Relaxed surfaces of ZrO2 (Pbca)

Miller indices refer to the conventional cell with roughly a = 20.4 Å, b = 5.2 Å, c = 5.3 Å. A slab's termination, or an adsorbate's site, needn't be the most stable one. Unless it was free, the lattice is the bulk crystal's, which may come from another functional.

A (210) slab (96 O and 48 Zr atoms), relaxed in r2SCAN:
144
Lattice="5.3302 0 0 0 22.9094 0 0 0 28.4933" pbc="T T F"
O 5.187 4.781 7.387
O 2.823 16.236 7.387
O 2.897 10.314 7.54
O 5.112 21.768 7.54
Zr 0.419 3.067 8.228
Zr 2.26 14.522 8.228
O 1.815 1.421 8.357
O 4.564 1.45 8.394
Zr 4.064 8.985 8.391
O 0.864 12.876 8.357
O 3.446 12.904 8.394
Zr 3.946 20.439 8.391
O 2.946 7.256 8.475
O 5.063 18.711 8.475
O 0.202 7.443 8.595
O 2.478 18.898 8.595
Zr 4.365 5.773 8.929
Zr 3.644 17.228 8.929
Zr 2.105 11.365 9.054
Zr 0.574 22.82 9.054
O 0.256 10.097 9.266
O 2.423 21.552 9.266
O 4.391 3.708 9.571
O 3.619 15.163 9.571
O 1.719 3.622 9.653
O 0.96 15.077 9.653
Zr 3.161 2.03 9.86
Zr 4.848 13.485 9.86
O 2.966 9.481 10.018
O 5.043 20.936 10.018
Zr 1.613 7.563 10.153
Zr 1.067 19.018 10.153
O 0.307 5.907 10.649
O 2.947 5.935 10.636
O 2.372 17.362 10.649
O 5.063 17.39 10.636
O 4.499 0.501 10.743
O 3.51 11.955 10.743
O 1.825 0.546 10.907
O 0.854 12.001 10.907
Zr 4.827 10.333 11.249
Zr 3.183 21.788 11.249
O 5.111 8.295 11.306
O 2.899 19.75 11.306
Zr 1.458 4.375 11.598
Zr 1.221 15.83 11.598
O 3.024 2.989 11.776
O 4.985 14.444 11.776
O 2.319 7.883 12.097
O 0.36 19.338 12.097
Zr 4.123 6.702 12.224
Zr 3.887 18.157 12.224
O 0.401 2.756 12.307
O 2.278 14.211 12.307
Zr 0.464 0.698 12.556
Zr 2.215 12.153 12.556
O 0.823 10.382 12.917
O 3.494 10.433 12.946
O 1.856 21.836 12.917
O 4.515 21.887 12.946
O 5.288 5.15 13.121
O 2.721 16.605 13.121
O 2.637 5.129 13.195
O 0.043 16.583 13.195
Zr 4.028 3.406 13.477
Zr 3.981 14.861 13.477
O 4.087 1.346 13.726
O 3.922 12.801 13.726
Zr 2.208 8.906 13.858
Zr 0.472 20.361 13.858
O 3.969 7.693 14.026
O 4.041 19.147 14.026
O 1.376 0.951 14.389
O 1.304 12.406 14.389
Zr 4.873 11.193 14.557
Zr 3.137 22.647 14.557
O 1.257 7.298 14.689
O 1.422 18.753 14.689
Zr 1.316 5.238 14.937
Zr 1.363 16.692 14.937
O 2.708 3.515 15.22
O 5.302 14.97 15.22
O 0.056 3.494 15.294
O 2.623 14.949 15.294
O 0.829 9.666 15.469
O 3.488 9.717 15.498
O 1.85 21.121 15.469
O 4.521 21.172 15.498
Zr 4.88 7.946 15.858
Zr 3.129 19.401 15.858
O 4.943 5.888 16.108
O 3.066 17.342 16.108
Zr 1.222 1.942 16.191
Zr 1.457 13.396 16.191
O 3.025 0.761 16.318
O 4.984 12.216 16.318
O 2.32 5.655 16.639
O 0.359 17.109 16.639
Zr 3.886 4.269 16.817
Zr 4.123 15.724 16.817
O 0.233 0.349 17.109
O 2.446 11.804 17.109
Zr 2.162 9.765 17.166
Zr 0.518 21.22 17.166
O 3.519 8.098 17.507
O 4.49 19.552 17.507
O 0.845 8.143 17.671
O 1.834 19.598 17.671
O 2.398 2.709 17.779
O 5.037 2.736 17.765
O 0.282 14.164 17.779
O 2.972 14.191 17.765
Zr 3.732 1.081 18.262
Zr 4.278 12.535 18.262
O 0.301 10.617 18.397
O 2.378 22.072 18.397
Zr 2.183 6.614 18.554
Zr 0.496 18.069 18.554
O 0.953 4.936 18.844
O 3.625 5.022 18.762
O 1.726 16.391 18.844
O 4.384 16.476 18.762
O 2.922 10.001 19.149
O 5.088 21.456 19.149
Zr 4.77 8.734 19.361
Zr 3.239 20.188 19.361
Zr 0.979 2.871 19.486
Zr 1.7 14.326 19.486
O 5.143 1.201 19.82
O 2.867 12.655 19.82
O 2.398 1.388 19.939
O 0.281 12.843 19.939
O 0.78 7.194 20.02
Zr 1.399 11.114 20.023
O 1.899 18.649 20.02
Zr 1.281 22.569 20.023
O 3.529 7.223 20.058
O 4.48 18.678 20.058
Zr 4.925 5.577 20.187
Zr 3.084 17.031 20.187
O 0.232 9.785 20.875
O 2.447 21.24 20.875
O 0.158 3.863 21.027
O 2.522 15.317 21.027

A (302) slab (160 O and 80 Zr atoms), relaxed in r2SCAN with the first 80 atoms held:
240
Lattice="5.2147 0 0 0 43.8175 0 0 0 27.0919" pbc="T T F"
O 3.922 10.664 11.367
O 1.724 14.084 11.449
O 3.9 32.573 11.367
O 0.884 35.993 11.449
Zr 2.388 4.296 11.504
Zr 0.219 26.205 11.504
Zr 4.999 1.333 11.66
Zr 2.823 23.242 11.66
Zr 4.995 17.861 11.912
Zr 2.827 39.77 11.912
O 3.5 2.677 12.148
O 1.268 6.041 12.142
Zr 2.823 12.466 12.116
O 4.322 24.586 12.148
O 1.339 27.95 12.142
Zr 4.999 34.375 12.116
O 3.947 5.63 12.468
O 1.714 8.994 12.463
Zr 0.216 21.114 12.494
O 3.875 27.538 12.468
O 0.893 30.903 12.463
Zr 2.392 43.023 12.494
Zr 2.388 15.719 12.699
Zr 0.219 37.627 12.699
Zr 0.216 10.338 12.95
Zr 2.392 32.247 12.95
Zr 2.827 7.375 13.107
Zr 4.995 29.284 13.107
O 1.293 1.007 13.244
O 4.331 19.496 13.162
O 1.314 22.916 13.244
O 3.491 41.405 13.162
O 3.5 14.093 13.326
O 4.322 36.002 13.326
O 3.9 0.52 13.435
O 3.922 22.429 13.435
O 1.724 3.946 13.532
O 1.339 17.538 13.526
O 0.884 25.855 13.532
O 1.268 39.447 13.526
O 4.331 8.698 13.56
O 3.875 17.015 13.566
O 3.491 30.606 13.56
O 3.947 38.923 13.566
O 1.293 12.123 13.657
O 1.314 34.032 13.657
O 3.9 11.637 13.848
O 1.714 20.459 13.766
O 3.922 33.545 13.848
O 0.893 42.368 13.766
O 0.884 15.056 13.93
O 1.724 36.965 13.93
Zr 0.219 5.268 13.985
Zr 2.388 27.177 13.985
Zr 2.823 2.306 14.142
Zr 4.999 24.214 14.142
Zr 2.827 18.834 14.393
Zr 4.995 40.742 14.393
O 4.322 3.65 14.629
O 1.339 7.014 14.624
Zr 4.999 13.439 14.597
O 3.5 25.559 14.629
O 1.268 28.923 14.624
Zr 2.823 35.347 14.597
O 3.875 6.602 14.949
O 0.893 9.966 14.944
O 3.947 28.511 14.949
O 1.714 31.875 14.944
Zr 0.216 0.178 14.976
Zr 2.392 22.086 14.976
Zr 0.219 16.691 15.18
Zr 2.388 38.6 15.18
Zr 2.392 11.311 15.432
Zr 0.216 33.219 15.432
Zr 4.995 8.348 15.588
O 3.491 20.468 15.643
Zr 2.827 30.256 15.588
O 4.331 42.377 15.643
O 1.314 1.98 15.725
O 1.293 23.888 15.725
O 1.778 6.948 7.326
O 0.83 28.857 7.326
O 4.157 4.109 7.538
O 3.665 26.018 7.538
O 4.006 17.707 7.679
O 3.816 39.616 7.679
O 3.897 12.049 7.997
O 3.925 33.958 7.997
Zr 2.936 5.519 8.222
Zr 0.513 8.264 8.194
Zr 4.886 27.428 8.222
Zr 2.094 30.173 8.194
O 1.64 2.046 8.383
Zr 5.034 19.166 8.407
O 1.142 20.893 8.448
O 0.968 23.955 8.383
Zr 2.788 41.074 8.407
O 1.465 42.802 8.448
O 3.855 20.838 8.467
O 3.967 42.747 8.467
O 4.156 15.156 8.627
O 3.666 37.065 8.627
O 4.365 6.814 8.654
O 1.399 10.045 8.726
Zr 2.92 13.554 8.678
O 1.646 15.426 8.723
O 3.457 28.723 8.654
O 1.208 31.954 8.726
Zr 4.902 35.463 8.678
O 0.961 37.335 8.723
Zr 0.143 3.271 8.959
O 4.108 9.488 9.032
O 1.614 18.453 8.955
Zr 2.464 25.179 8.959
O 3.715 31.396 9.032
O 0.993 40.362 8.955
O 1.057 12.988 9.096
O 1.55 34.897 9.096
Zr 2.642 0.518 9.182
Zr 2.952 16.873 9.193
Zr 5.181 22.426 9.182
Zr 4.87 38.782 9.193
O 1.361 4.973 9.526
Zr 5.08 11.3 9.481
O 1.246 26.882 9.526
Zr 2.742 33.209 9.481
O 4.252 1.727 9.641
O 3.57 23.636 9.641
Zr 2.411 20.294 9.912
Zr 0.197 42.203 9.912
O 1.179 7.791 9.98
O 1.428 29.699 9.98
O 3.885 4.698 10.069
Zr 0.306 14.838 10.12
O 3.937 26.606 10.069
Zr 2.302 36.747 10.12
O 3.961 18.671 10.172
O 3.861 40.58 10.172
Zr 2.535 9.386 10.43
O 4.012 13.135 10.444
Zr 0.072 31.295 10.43
O 3.81 35.043 10.444
Zr 5.005 6.359 10.679
Zr 2.817 28.268 10.679
O 1.316 0.112 10.762
O 1.291 22.021 10.762
O 0.879 2.966 11.036
O 3.907 16.179 11.047
O 3.9 21.483 11.007
O 1.728 24.875 11.036
O 3.915 38.087 11.047
O 3.922 43.392 11.007
O 3.614 7.737 11.142
O 1.238 16.583 11.097
O 4.208 29.646 11.142
O 1.369 38.492 11.097
O 1.325 11.153 11.185
O 1.282 33.062 11.185
O 1.025 19.516 11.347
O 1.583 41.425 11.347
O 4.19 15.036 15.745
O 3.632 36.945 15.745
O 3.933 1.49 15.907
O 1.007 4.906 15.95
O 3.89 23.399 15.907
O 1.6 26.815 15.95
O 3.977 17.969 15.995
O 1.308 18.374 16.045
O 3.845 39.878 15.995
O 1.3 40.282 16.045
O 3.486 9.678 16.056
O 1.315 13.07 16.085
O 4.336 31.587 16.056
O 1.293 34.978 16.085
O 3.924 12.531 16.329
O 3.898 34.44 16.329
Zr 2.398 6.284 16.413
Zr 0.209 28.193 16.413
O 1.203 21.418 16.648
O 1.404 43.327 16.648
Zr 5.142 3.258 16.662
Zr 2.68 25.167 16.662
O 1.253 15.881 16.92
O 1.354 37.79 16.92
O 1.278 7.946 17.023
Zr 4.909 19.714 16.972
O 1.329 29.855 17.023
Zr 2.913 41.623 16.972
O 3.787 4.853 17.112
O 4.035 26.762 17.112
Zr 2.804 14.258 17.18
Zr 5.018 36.167 17.18
O 1.645 10.916 17.451
O 0.963 32.825 17.451
Zr 2.473 1.343 17.611
O 3.969 7.671 17.566
Zr 0.134 23.252 17.611
O 3.854 29.58 17.566
Zr 0.034 12.126 17.91
Zr 2.263 17.679 17.899
Zr 2.573 34.035 17.91
Zr 0.344 39.588 17.899
O 4.158 21.564 17.996
O 3.664 43.473 17.996
O 1.5 3.156 18.06
Zr 2.751 9.373 18.133
O 3.601 16.1 18.137
O 1.107 25.065 18.06
Zr 5.071 31.282 18.133
O 4.222 38.008 18.137
O 4.007 2.599 18.366
O 1.758 5.83 18.438
O 3.568 19.127 18.369
Zr 2.295 20.999 18.414
O 3.816 24.507 18.366
O 0.849 27.738 18.438
O 4.254 41.035 18.369
Zr 0.312 42.907 18.414
O 1.059 19.396 18.465
O 1.549 41.305 18.465
O 1.359 13.714 18.625
O 4.073 13.659 18.644
O 1.248 35.623 18.625
O 3.749 35.568 18.644
O 4.247 10.598 18.708
Zr 0.181 15.387 18.685
O 3.575 32.506 18.708
Zr 2.426 37.296 18.685
Zr 3.121 4.38 18.898
Zr 0.328 7.124 18.87
Zr 4.701 26.289 18.898
Zr 2.279 29.033 18.87
O 1.289 0.594 19.095
O 1.318 22.503 19.095
O 1.208 16.845 19.413
O 1.399 38.754 19.413
O 1.55 8.534 19.554
O 1.058 30.443 19.554
O 4.385 5.696 19.766
O 3.437 27.604 19.766
